Relaxed structures: Fm-3m Na2O(111) on I41/a CaMoO4(101)

5 cells of Na2O(111) on 2 of CaMoO4(101), with [1-21] along [11-1]; the film is strained by +3.7% and −3.2% in the plane and +0.1% along its normal. The learned potential PET-MAD placed the film on the substrate, for up to three pairs of terminations. DFT then relaxed up to 6 Å on each side of the interface, with the rest of the substrate held and the rest of the film rigid, and the same atoms of each slab alone.

The interface (16 Ca, 16 Mo, 60 Na and 94 O atoms), relaxed in r2SCAN+rVV10:
186
Lattice="-2.6046 6.2236 0 -7.8138 -6.2236 0 0 0 50.4" pbc="T T F"
O -6.285 -0.544 6.582
O -1.076 -0.544 6.582
O -4.59 -2.791 6.987
Ca -7.762 1.229 7.008
Ca -2.553 1.229 7.008
O -1.985 3.433 6.987
O -7.112 -3.712 7.499
O -4.507 2.511 7.499
Mo -5.248 -1.352 7.75
Mo -2.643 4.871 7.75
O -9.064 -0.278 8.09
O -3.855 -0.278 8.09
O -6.457 1.038 8.834
O -1.248 1.038 8.834
Mo -7.802 -3.948 9.091
Mo -5.198 2.276 9.091
O -6.082 -1.74 9.292
O -3.478 4.484 9.292
O -8.637 -2.554 9.815
O -3.428 -2.554 9.815
O -6.493 -4.505 10.162
Ca -7.822 -0.345 10.25
Ca -2.613 -0.345 10.25
O -3.889 1.719 10.162
Ca -5.214 -2.868 11.405
Ca -2.609 3.356 11.405
O -6.466 1.324 11.493
O -1.257 1.324 11.493
O -9.619 -0.634 11.869
O -4.41 -0.634 11.869
O -7.015 -1.442 12.241
O -4.41 4.781 12.241
Mo -7.814 -5.45 12.61
Mo -5.209 0.773 12.61
O -6.552 -4.237 12.931
O -3.947 1.987 12.931
O -9.076 -3.007 13.472
O -3.866 -3.007 13.472
Mo -7.814 -1.793 13.793
Mo -2.605 -1.793 13.793
O -6.008 0.422 14.161
O -0.799 0.422 14.161
O -8.613 -0.386 14.534
O -3.404 -0.386 14.534
O -6.552 -2.338 14.924
O -3.947 3.886 14.924
Ca -7.814 1.863 14.975
Ca -2.605 1.864 14.975
O -9.076 -2.725 16.21
O -3.866 -2.725 16.21
Ca -5.209 -0.703 16.158
Ca -2.605 5.52 16.158
O -7.015 -4.677 16.6
O -4.41 1.546 16.6
O -7.015 0.738 16.973
O -1.805 0.738 16.973
Mo -7.814 -3.27 17.341
Mo -5.209 2.954 17.341
O -6.552 -2.057 17.662
O -3.947 4.167 17.662
O -9.076 -0.827 18.203
O -3.866 -0.827 18.203
Mo -7.814 0.387 18.524
Mo -2.605 0.387 18.524
O -8.613 -3.621 18.892
O -6.008 2.603 18.892
O -6.008 -4.43 19.265
O -3.404 1.794 19.265
O -6.557 -0.169 19.64
Ca -5.211 -2.195 19.727
O -1.352 -0.163 19.652
Ca -2.589 4.042 19.693
Ca -7.82 -4.721 20.884
Ca -5.214 1.47 20.863
O -3.9 -0.573 20.968
O -9.121 -0.539 20.968
O -4.349 3.719 21.283
O -6.986 -2.503 21.365
O -1.763 2.955 21.73
O -4.347 -3.359 21.781
Mo -2.574 -1.111 22.028
Mo -7.844 -1.109 22.071
O -6.595 0.118 22.334
O -1.417 0.197 22.326
O -6.545 -4.808 23.025
O -4.039 1.494 22.972
Mo -2.715 2.66 23.218
Mo -5.139 -3.761 23.328
O -3.311 -1.472 23.585
O -8.544 -1.369 23.674
O -3.379 4.125 23.94
O -5.851 -2.378 24.187
Ca -5.088 -0.157 24.267
Ca -0.098 0.114 24.333
O -6.7 1.677 24.518
O -1.682 1.956 24.456
Na -7.965 -2.848 25.375
Na -2.26 -1.488 25.813
O -4.288 -0.226 26.311
Na -8.091 0.398 26.311
O -7.821 -5.615 26.433
Na -5.254 1.877 26.393
Na -5.361 -2.259 26.535
Na -2.465 1.446 26.71
O -7.541 -1.72 27.239
O -3.783 3.307 27.239
O -7.195 2.076 27.534
Na -2.123 4.813 27.54
Na -6.902 -3.942 27.966
Na -6.23 -0.016 28.106
Na -5.701 3.587 28.354
Na -3.273 3.027 29.447
Na -7.789 -1.787 29.545
Na -0.554 0.595 29.653
Na -4.051 -0.455 29.847
Na -7.319 1.948 29.76
O -6.958 -3.915 30.419
O -6.321 -0.117 30.45
O -2.182 4.818 30.418
O -2.656 1.088 30.533
O -3.325 -2.571 30.551
Na -5.562 -2.198 31.247
Na -8.642 0.25 31.233
Na -1.786 -1.05 31.272
Na -4.955 1.63 31.26
Na -1.287 2.773 31.276
Na -6.924 -3.897 32.847
Na -6.403 -0.163 32.847
Na -2.757 1.082 32.847
Na -5.882 3.571 32.847
Na -2.236 4.816 32.847
O -5.528 -2.23 33.636
O -1.881 -0.986 33.636
O -8.653 0.259 33.636
O -5.007 1.504 33.636
O -1.36 2.748 33.636
Na -7.777 -1.808 34.428
Na -4.131 -0.564 34.428
Na -0.484 0.681 34.428
Na -7.256 1.926 34.428
Na -3.61 3.171 34.428
Na -5.535 -2.237 36.001
Na -1.889 -0.993 36.001
Na -8.66 0.252 36.001
Na -5.014 1.497 36.001
Na -1.368 2.742 36.001
O -7.785 -1.816 36.791
O -4.139 -0.571 36.791
O -0.492 0.674 36.791
O -7.264 1.919 36.791
O -3.618 3.163 36.791
Na -6.909 -3.883 37.583
Na -6.388 -0.149 37.583
Na -2.741 1.096 37.583
Na -5.867 3.585 37.583
Na -2.221 4.83 37.583
Na -7.792 -1.822 39.156
Na -4.146 -0.578 39.156
Na -0.499 0.667 39.156
Na -7.271 1.912 39.156
Na -3.625 3.156 39.156
O -6.931 -3.891 39.943
O -6.41 -0.157 39.943
O -2.764 1.088 39.943
O -5.889 3.577 39.943
O -2.243 4.822 39.943
Na -5.535 -2.225 40.726
Na -1.889 -0.981 40.726
Na -8.661 0.264 40.726
Na -5.014 1.509 40.726
Na -1.368 2.753 40.726
Na -6.973 -3.918 42.297
Na -6.453 -0.184 42.297
Na -2.806 1.061 42.297
Na -5.932 3.551 42.297
Na -2.285 4.795 42.297
O -5.577 -2.253 43.101
O -1.931 -1.008 43.101
O -8.703 0.237 43.101
O -5.056 1.482 43.101
O -1.41 2.726 43.101
Na -7.855 -1.837 43.927
Na -4.209 -0.592 43.927
Na -0.563 0.653 43.927
Na -7.335 1.897 43.927
Na -3.688 3.142 43.927

The strained slab of Fm-3m Na2O(111) alone (60 Na and 30 O atoms), relaxed in r2SCAN+rVV10:
90
Lattice="-2.6046 6.2236 0 -7.8138 -6.2236 0 0 0 30.72" pbc="T T F"
Na -5.447 -2.207 6.646
Na -1.8 -0.963 6.646
Na -8.573 0.283 6.647
Na -4.928 1.529 6.648
Na -1.281 2.773 6.647
O -7.724 -1.791 7.462
O -4.078 -0.546 7.462
O -0.431 0.698 7.461
O -7.203 1.943 7.462
O -3.557 3.188 7.462
Na -6.85 -3.858 8.252
Na -6.328 -0.125 8.252
Na -2.681 1.119 8.252
Na -5.809 3.612 8.255
Na -2.161 4.855 8.253
Na -7.764 -1.815 9.829
Na -4.119 -0.569 9.83
Na -0.471 0.674 9.829
Na -7.243 1.918 9.828
Na -3.596 3.163 9.828
O -6.894 -3.883 10.625
O -6.373 -0.149 10.625
O -2.726 1.096 10.625
O -5.852 3.585 10.625
O -2.205 4.83 10.625
Na -5.501 -2.217 11.417
Na -1.855 -0.972 11.417
Na -8.627 0.273 11.417
Na -4.981 1.519 11.417
Na -1.334 2.762 11.417
Na -6.938 -3.907 12.992
Na -6.417 -0.173 12.992
Na -2.77 1.072 12.992
Na -5.896 3.561 12.992
Na -2.249 4.806 12.992
O -5.541 -2.241 13.782
O -1.895 -0.996 13.782
O -8.667 0.249 13.782
O -5.02 1.493 13.782
O -1.374 2.738 13.782
Na -7.791 -1.819 14.574
Na -4.144 -0.574 14.574
Na -0.498 0.671 14.574
Na -7.27 1.915 14.574
Na -3.623 3.16 14.574
Na -5.548 -2.248 16.147
Na -1.902 -1.003 16.147
Na -8.674 0.242 16.147
Na -5.028 1.486 16.147
Na -1.381 2.731 16.147
O -7.798 -1.826 16.936
O -4.152 -0.581 16.936
O -0.506 0.663 16.936
O -7.278 1.908 16.936
O -3.631 3.153 16.936
Na -6.922 -3.893 17.729
Na -6.402 -0.159 17.729
Na -2.755 1.086 17.729
Na -5.88 3.575 17.729
Na -2.234 4.82 17.729
Na -7.806 -1.833 19.302
Na -4.159 -0.588 19.302
Na -0.513 0.657 19.302
Na -7.285 1.901 19.302
Na -3.638 3.146 19.302
O -6.945 -3.901 20.088
O -6.424 -0.167 20.088
O -2.777 1.077 20.088
O -5.903 3.567 20.088
O -2.256 4.812 20.088
Na -5.549 -2.236 20.872
Na -1.903 -0.991 20.872
Na -8.674 0.254 20.872
Na -5.028 1.498 20.872
Na -1.382 2.743 20.872
Na -6.987 -3.928 22.442
Na -6.466 -0.194 22.442
Na -2.82 1.051 22.442
Na -5.945 3.54 22.442
Na -2.299 4.785 22.442
O -5.591 -2.263 23.247
O -1.944 -1.018 23.247
O -8.716 0.226 23.247
O -5.07 1.471 23.247
O -1.423 2.716 23.247
Na -7.869 -1.847 24.073
Na -4.223 -0.603 24.073
Na -0.576 0.642 24.073
Na -7.348 1.887 24.073
Na -3.702 3.132 24.073
